Relaxed structures: P-4m2 Si3Ge(110) [diamond structure (100)] on Fd-3m Ge(110)

3 cells of Si3Ge(110) on 4 of Ge(110), with [1-1-1] along [1-10]; the film is strained by +3.2% and −2.7% in the plane and −0.2% along its normal. The learned potential PET-MAD placed the film on the substrate, for up to three pairs of terminations. DFT then relaxed up to 6 Å on each side of the interface, with the rest of the substrate held and the rest of the film rigid, and the same atoms of each slab alone.

The interface (Ge115H20Si81), relaxed in r2SCAN+rVV10:
216
Lattice="-8.0016 0 0 -4.0008 -11.316 0 0 0 61.44" pbc="T T F"
H -7.991 -9.374 6.739
H -3.99 -9.374 6.739
H -10.001 -6.181 6.735
H -6 -6.181 6.735
H -7.991 -3.716 6.739
H -3.99 -3.716 6.739
H -6 -0.522 6.735
H -1.999 -0.522 6.735
Ge -7.998 -8.464 7.981
Ge -3.997 -8.464 7.981
Ge -9.998 -7.087 7.981
Ge -5.997 -7.087 7.981
Ge -7.998 -2.807 7.981
Ge -3.997 -2.807 7.981
Ge -5.997 -1.429 7.981
Ge -1.997 -1.429 7.981
Ge -9.998 -11.315 9.952
Ge -5.998 -11.315 9.952
Ge -7.998 -9.898 9.952
Ge -3.997 -9.898 9.952
Ge -9.998 -5.657 9.952
Ge -5.998 -5.657 9.952
Ge -7.998 -4.24 9.952
Ge -3.997 -4.24 9.952
Ge -8 -8.487 11.955
Ge -3.999 -8.487 11.955
Ge -9.999 -7.07 11.954
Ge -5.999 -7.07 11.954
Ge -8 -2.829 11.955
Ge -3.999 -2.829 11.955
Ge -5.999 -1.412 11.954
Ge -1.998 -1.412 11.954
Ge -8.002 -9.902 13.955
Ge -4.001 -9.902 13.955
Ge -6.001 -5.658 13.955
Ge -2 -5.658 13.955
Ge -8.002 -4.244 13.955
Ge -4.001 -4.244 13.955
Ge -6.001 0 13.955
Ge -2 0 13.955
Ge -8.002 -8.487 15.956
Ge -4.001 -8.487 15.956
Ge -10.002 -7.073 15.956
Ge -6.001 -7.073 15.956
Ge -8.002 -2.829 15.956
Ge -4.001 -2.829 15.956
Ge -6.001 -1.414 15.956
Ge -2 -1.414 15.956
Ge -8.002 -9.902 17.956
Ge -4.001 -9.902 17.956
Ge -6.001 -5.658 17.956
Ge -2 -5.658 17.956
Ge -8.002 -4.244 17.956
Ge -4.001 -4.244 17.956
Ge -6.001 0 17.956
Ge -2 0 17.956
Ge -8.002 -8.487 19.956
Ge -4.001 -8.487 19.956
Ge -10.002 -7.073 19.956
Ge -6.001 -7.073 19.956
Ge -8.002 -2.829 19.956
Ge -4.001 -2.829 19.956
Ge -6.001 -1.414 19.956
Ge -2 -1.414 19.956
Ge -8.002 -9.902 21.957
Ge -4.001 -9.902 21.957
Ge -6.001 -5.658 21.957
Ge -2 -5.658 21.957
Ge -8.002 -4.244 21.957
Ge -4.001 -4.244 21.957
Ge -6.001 0 21.957
Ge -2 0 21.957
Ge -9.977 -7.195 23.88
Ge -5.954 -7.155 23.892
Ge -8.058 -2.76 23.906
Ge -4.022 -2.743 23.909
Ge -7.954 -8.569 24.036
Ge -3.973 -8.575 24.028
Ge -6.044 -1.342 23.997
Ge -2.031 -1.318 24.035
Ge -5.992 -5.628 25.743
Ge -8.062 -4.388 25.681
Ge -2.075 -5.78 25.803
Ge -3.935 -4.246 25.787
Ge -9.978 -11.29 26.076
Ge -5.936 -11.309 26.185
Ge -8.003 -9.861 26.205
Ge -4.031 -9.814 26.225
Ge -7.613 -3.185 27.693
Ge -5.675 -1.785 27.738
Ge -6.387 -6.772 27.83
Ge -3.459 -3.02 27.86
Ge -10.395 -6.84 28.005
Ge -8.323 -8.244 28.143
Ge -1.49 -1.577 28.096
Ge -4.42 -8.236 28.247
Si -6.846 -4.875 29.268
Si -2.785 -4.843 29.347
Si -6.166 -0.995 29.889
Ge -0.536 -0.959 30.399
Ge -7.801 -8.62 30.558
Si -5.264 -8.571 30.578
Si -8.763 -4.816 30.627
Ge -4.815 -4.756 30.62
Si -4.034 -0.88 30.644
Si -4.729 -10.412 31.915
Si -8.663 -6.754 31.915
Si -8.634 -2.87 31.919
Si -4.715 -2.782 31.946
Si -8.488 -10.417 32.036
Si -4.744 -6.713 31.956
Ge -10.636 -10.373 33.196
Si -2.683 -6.731 33.224
Ge -6.705 -6.637 33.337
Ge -2.662 -2.872 33.259
Si -6.672 -2.838 33.292
Si -6.593 -10.418 33.405
Si -2.622 -4.819 34.641
Si -10.697 -8.533 34.695
Si -6.619 -8.53 34.746
Si -6.686 -4.715 34.708
Si -6.63 -0.958 34.668
Si -2.673 -1.006 34.73
Ge -8.654 -8.533 36.019
Si -4.654 -8.532 36.04
Si -8.655 -4.76 36.04
Ge -4.653 -4.761 36.019
Si -4.654 -0.988 36.04
Ge -0.653 -0.989 36.019
Si -8.626 -10.43 37.437
Si -4.683 -10.407 37.437
Si -4.625 -6.658 37.437
Si -8.684 -6.635 37.437
Si -8.626 -2.886 37.437
Si -4.683 -2.863 37.437
Ge -10.655 -10.419 38.749
Ge -6.654 -6.647 38.749
Ge -2.653 -2.875 38.749
Si -6.654 -10.418 38.77
Si -2.653 -6.646 38.77
Si -6.654 -2.874 38.77
Si -10.684 -8.521 40.167
Si -6.626 -8.544 40.167
Si -2.625 -4.772 40.167
Si -6.684 -4.749 40.167
Si -6.626 -1 40.167
Si -2.683 -0.977 40.167
Ge -8.654 -8.533 41.479
Si -4.654 -8.532 41.5
Si -8.655 -4.76 41.5
Ge -4.653 -4.761 41.479
Si -4.654 -0.988 41.5
Ge -0.653 -0.989 41.479
Si -8.626 -10.43 42.897
Si -4.683 -10.407 42.897
Si -4.625 -6.658 42.897
Si -8.684 -6.635 42.897
Si -8.626 -2.886 42.897
Si -4.683 -2.863 42.897
Ge -10.655 -10.419 44.209
Si -6.654 -10.418 44.23
Ge -6.654 -6.647 44.209
Si -2.653 -6.646 44.23
Si -6.654 -2.874 44.23
Ge -2.653 -2.875 44.209
Si -10.684 -8.521 45.627
Si -6.626 -8.544 45.627
Si -2.625 -4.772 45.627
Si -6.684 -4.749 45.627
Si -6.626 -1 45.627
Si -2.683 -0.977 45.627
Ge -8.654 -8.533 46.939
Ge -4.653 -4.761 46.939
Ge -0.653 -0.989 46.939
Si -4.654 -8.532 46.96
Si -8.655 -4.76 46.96
Si -4.654 -0.988 46.96
Si -8.634 -10.439 48.355
Si -4.673 -10.396 48.361
Si -4.633 -6.667 48.355
Si -8.674 -6.624 48.361
Si -8.633 -2.895 48.355
Si -4.673 -2.852 48.361
Ge -10.646 -10.417 49.689
Si -6.66 -10.417 49.671
Ge -6.645 -6.645 49.689
Si -2.659 -6.645 49.671
Si -6.66 -2.873 49.671
Ge -2.644 -2.873 49.689
Si -6.651 -8.563 51.09
Si -10.655 -8.496 51.092
Si -2.65 -4.792 51.09
Si -6.654 -4.724 51.092
Si -6.651 -1.02 51.09
Si -2.654 -0.952 51.092
Si -4.653 -8.571 52.359
Ge -8.65 -8.436 52.424
Si -8.654 -4.799 52.359
Ge -4.65 -4.664 52.424
Si -4.653 -1.027 52.359
Ge -0.649 -0.892 52.424
H -8.698 -11.179 53.269
H -4.697 -7.407 53.269
H -8.698 -3.635 53.269
H -8.678 -9.597 53.408
H -4.677 -5.825 53.408
H -8.678 -2.053 53.408
Si -4.624 -10.342 53.818
Si -8.625 -6.57 53.818
Si -4.624 -2.798 53.818
H -11.405 -10.341 54.672
H -5.826 -10.342 54.697
H -9.827 -6.57 54.697
H -7.405 -6.569 54.672
H -5.826 -2.798 54.697
H -3.404 -2.797 54.672

The strained slab of P-4m2 Si3Ge(110) [diamond structure (100)] alone (Ge27H12Si81), relaxed in r2SCAN+rVV10:
120
Lattice="-8.0016 0 0 -4.0008 -11.316 0 0 0 38.4" pbc="T T F"
Si -2.471 -3.564 6.511
Si -6.633 -3.967 7.024
Si -6.792 -1.666 7.214
Ge -8.04 -8.562 7.43
Ge -1.108 -1.187 7.516
Ge -4.451 -4.697 7.613
Si -4.639 -1.06 7.681
Si -8.7 -4.741 7.761
Si -5.737 -8.556 8.226
Si -4.812 -10.541 9.015
Si -8.554 -10.403 8.971
Si -8.614 -6.757 8.977
Si -4.641 -6.658 9.024
Si -8.535 -2.878 9.203
Si -4.661 -2.841 9.196
Ge -10.662 -10.428 10.261
Si -2.618 -6.734 10.342
Ge -6.681 -6.612 10.432
Si -6.716 -10.505 10.475
Ge -2.617 -2.916 10.492
Si -6.593 -2.898 10.555
Si -10.688 -8.575 11.793
Si -6.626 -8.574 11.823
Si -2.61 -4.869 11.811
Si -6.612 -0.963 11.823
Si -6.668 -4.767 11.908
Si -2.669 -1.021 11.894
Ge -8.646 -8.568 13.165
Si -4.646 -8.566 13.186
Si -8.647 -4.794 13.186
Ge -4.646 -4.795 13.165
Si -4.646 -1.022 13.186
Ge -0.645 -1.024 13.165
Si -8.618 -10.464 14.583
Si -4.675 -10.441 14.582
Si -8.676 -6.669 14.582
Si -4.617 -6.692 14.583
Si -8.618 -2.92 14.583
Si -4.675 -2.897 14.582
Ge -10.647 -10.454 15.895
Si -6.646 -10.452 15.916
Ge -6.646 -6.682 15.895
Si -2.645 -6.68 15.916
Si -6.646 -2.908 15.916
Ge -2.645 -2.909 15.895
Si -10.677 -8.555 17.312
Si -6.618 -8.578 17.313
Si -6.676 -4.783 17.312
Si -2.617 -4.806 17.313
Si -6.618 -1.034 17.313
Si -2.675 -1.011 17.312
Ge -8.646 -8.568 18.625
Si -4.646 -8.566 18.646
Si -8.647 -4.794 18.646
Ge -4.646 -4.795 18.625
Si -4.646 -1.022 18.646
Ge -0.645 -1.024 18.625
Si -8.618 -10.464 20.043
Si -4.675 -10.441 20.042
Si -8.676 -6.669 20.042
Si -4.617 -6.692 20.043
Si -8.618 -2.92 20.043
Si -4.675 -2.897 20.042
Ge -10.647 -10.454 21.355
Si -6.646 -10.452 21.376
Ge -6.646 -6.682 21.355
Si -2.645 -6.68 21.376
Si -6.646 -2.908 21.376
Ge -2.645 -2.909 21.355
Si -10.677 -8.555 22.772
Si -6.618 -8.578 22.773
Si -6.676 -4.783 22.772
Si -2.617 -4.806 22.773
Si -6.618 -1.034 22.773
Si -2.675 -1.011 22.772
Ge -8.646 -8.568 24.085
Si -4.646 -8.566 24.106
Si -8.647 -4.794 24.106
Ge -4.646 -4.795 24.085
Si -4.646 -1.022 24.106
Ge -0.645 -1.024 24.085
Si -8.626 -10.473 25.5
Si -4.665 -10.43 25.507
Si -8.666 -6.658 25.507
Si -4.625 -6.701 25.5
Si -8.626 -2.929 25.5
Si -4.665 -2.886 25.507
Ge -10.638 -10.451 26.834
Si -6.652 -10.451 26.817
Ge -6.637 -6.679 26.834
Si -2.651 -6.679 26.817
Si -6.652 -2.907 26.817
Ge -2.636 -2.907 26.834
Si -6.643 -8.598 28.236
Si -10.647 -8.53 28.238
Si -6.646 -4.758 28.238
Si -2.643 -4.826 28.236
Si -6.643 -1.054 28.236
Si -2.646 -0.987 28.238
Si -4.645 -8.605 29.505
Si -8.646 -4.833 29.505
Si -4.645 -1.061 29.505
Ge -8.643 -8.47 29.57
Ge -4.642 -4.698 29.57
Ge -0.641 -0.926 29.57
H -8.69 -11.214 30.415
H -4.689 -7.442 30.415
H -8.69 -3.67 30.415
H -8.67 -9.631 30.554
H -4.669 -5.859 30.554
H -8.67 -2.087 30.554
Si -4.616 -10.376 30.964
Si -8.617 -6.604 30.964
Si -4.616 -2.832 30.964
H -11.398 -10.375 31.818
H -5.818 -10.376 31.842
H -9.819 -6.604 31.842
H -7.397 -6.603 31.818
H -5.818 -2.832 31.842
H -3.396 -2.831 31.818
